Relaxed structures: β-In0.25Ga1.75O3/β-Al0.5In0.5GaO3 on β-Al0.5In0.5GaO3(−201)

Each layer is strained to the substrate's lattice, and an alloy is one ordered cell. In a superlattice, the layers' middles were held while the interfaces relaxed.

A superlattice of the two layers (Al6Ga33In9O72), relaxed in r2SCAN:
120
Lattice="15.1189 0 0 0 3.1 0 5.9393 0 28.3185" pbc="T T T"
Ga 2.272 1.55 -0.002
Al 12.756 1.55 0.027
O 13.43 0 0.95
O 11.061 1.55 0.977
O 3.252 0 1.072
O 0.796 1.55 1.245
O 5.945 1.55 1.151
O 8.533 0 1.288
Ga 15.091 0 1.815
Ga 7.633 1.55 1.8
Ga 11.138 1.55 2.835
Ga 3.483 0 2.946
O 10.314 0 3.42
O 2.649 1.55 3.496
O 12.811 1.55 3.548
O 15.446 0 3.672
O 7.472 1.55 3.671
O 5.119 0 3.82
In 8.591 0 4.719
In 13.546 0 4.737
Al 1.274 1.55 4.719
Al 5.769 1.55 4.737
O 1.919 0 5.657
O 6.699 0 5.804
O 14.719 1.55 5.754
O 9.331 1.55 5.892
O 4.382 1.55 5.966
O 11.861 0 6.087
Ga 3.559 0 6.536
Ga 10.987 1.55 6.6
Ga 14.686 1.55 7.606
Ga 6.995 0 7.67
O 13.812 0 8.119
O 6.172 1.55 8.24
O 16.342 1.55 8.315
O 3.855 0 8.403
O 8.634 0 8.549
O 10.954 1.55 8.453
In 12.112 0 9.437
Al 4.782 1.55 9.44
In 17.082 0 9.488
Al 9.28 1.55 9.488
O 5.425 0 10.38
O 10.217 0 10.519
O 3.115 1.55 10.483
O 12.83 1.55 10.636
O 7.901 1.55 10.697
O 15.365 0 10.814
Ga 7.062 0 11.237
Ga 14.495 1.55 11.329
Ga 3.084 1.55 12.335
Ga 10.55 0 12.364
O 17.322 0 12.836
O 9.742 1.55 12.938
O 4.737 1.55 13.043
O 7.332 0 13.1
O 14.471 1.55 13.183
O 12.162 0 13.28
In 5.468 0 14.227
In 15.628 0 14.178
Ga 8.288 1.55 14.16
Al 12.795 1.55 14.213
O 8.925 0 15.187
O 13.716 0 15.256
O 6.587 1.55 15.253
O 16.365 1.55 15.348
O 11.41 1.55 15.443
O 3.766 0 15.526
Ga 10.573 0 15.998
Ga 18.03 1.55 16.04
Ga 13.972 0 17.11
Ga 6.683 1.55 17.103
O 5.797 0 17.577
O 13.148 1.55 17.689
O 10.691 0 17.875
O 15.637 0 17.921
O 8.299 1.55 17.936
O 18.075 1.55 17.883
In 4.099 0 18.898
Ga 8.973 0 18.915
Ga 11.663 1.55 18.914
Ga 16.314 1.55 18.913
O 12.333 0 19.929
O 9.937 1.55 19.91
O 17.286 0 19.962
O 4.877 1.55 20.052
O 7.454 0 20.17
O 14.843 1.55 20.162
Ga 14.005 0 20.716
Ga 6.575 1.55 20.68
Ga 17.475 0 21.824
Ga 10.154 1.55 21.765
O 9.314 0 22.31
O 16.641 1.55 22.382
O 6.49 1.55 22.544
O 14.181 0 22.585
O 19.136 0 22.632
O 11.782 1.55 22.616
In 7.596 0 23.619
Ga 12.455 0 23.602
Ga 15.175 1.55 23.634
Ga 19.825 1.55 23.598
O 15.847 0 24.646
O 13.445 1.55 24.62
O 5.666 0 24.684
O 8.393 1.55 24.75
O 10.966 0 24.879
O 18.343 1.55 24.868
Ga 10.085 1.55 25.39
Ga 17.523 0 25.451
Ga 13.665 1.55 26.478
Ga 5.828 0 26.566
O 12.829 0 27.028
O 20.096 1.55 27.115
O 7.511 0 27.344
O 17.73 0 27.322
O 9.996 1.55 27.251
O 15.298 1.55 27.33
In 11.103 0 28.313
Ga 15.982 0 28.305
